Relaxed point defects in Mg2Ti6C7 (Fm-3m)

Each is one defect in a periodic cell, named by the atoms that it adds and removes. Nearby atoms may have rearranged, and its site needn't be the most stable one. Unless it was free, the lattice is the bulk crystal's, which may come from another functional.

One interstitial H atom (C28HMg8Ti24, net moment 7.6 μB), relaxed in r2SCAN with the lattice free:
61
Lattice="0 8.7542 0 -8.7542 0 0 -8.7542 8.7542 8.7542" pbc="T T T"
Ti -4.356 2.092 0.014
Ti -8.733 2.227 0.014
C -6.542 2.172 0.014
C -2.17 2.172 0.014
C -8.733 4.357 0.014
Ti -6.621 4.357 0.014
H -4.356 4.357 0.014
Ti -2.091 4.357 0.014
Ti -8.733 6.488 0.014
C -6.542 6.543 0.014
C -2.17 6.543 0.014
Ti -4.356 6.623 0.014
Ti -6.486 8.735 0.014
C -4.356 8.735 0.014
Ti -2.226 8.735 0.014
Ti -8.733 4.357 2.144
Ti -4.356 8.735 2.144
C -10.925 4.357 2.2
C -6.542 4.357 2.2
Mg -10.921 6.547 2.203
C -8.733 6.546 2.202
Mg -6.545 6.547 2.203
C -4.356 6.543 2.2
C -10.922 8.735 2.202
C -6.545 8.735 2.202
Mg -10.921 10.922 2.203
C -8.733 10.923 2.202
Mg -6.545 10.922 2.203
C -4.356 10.926 2.2
Ti -4.356 4.357 2.279
Ti -8.733 8.735 2.261
Ti -13.11 6.488 4.391
C -10.922 6.546 4.391
C -6.545 6.546 4.391
Ti -8.733 6.605 4.391
Ti -10.863 8.735 4.391
C -8.733 8.735 4.391
Ti -6.603 8.735 4.391
C -10.922 10.923 4.391
Ti -8.733 10.864 4.391
C -6.545 10.923 4.391
Ti -13.11 10.981 4.391
C -13.11 13.112 4.391
Ti -10.98 13.112 4.391
Ti -6.486 13.112 4.391
Ti -8.733 8.735 6.521
Ti -13.11 13.112 6.503
C -15.299 8.735 6.579
Ti -13.11 8.735 6.638
C -10.922 8.735 6.579
Mg -15.3 10.922 6.579
C -13.11 10.926 6.582
Mg -10.921 10.922 6.579
C -8.733 10.923 6.579
C -15.296 13.112 6.582
C -10.925 13.112 6.582
Ti -8.733 13.112 6.638
Mg -15.3 15.301 6.579
C -13.11 15.297 6.582
Mg -10.921 15.301 6.579
C -8.733 15.3 6.579
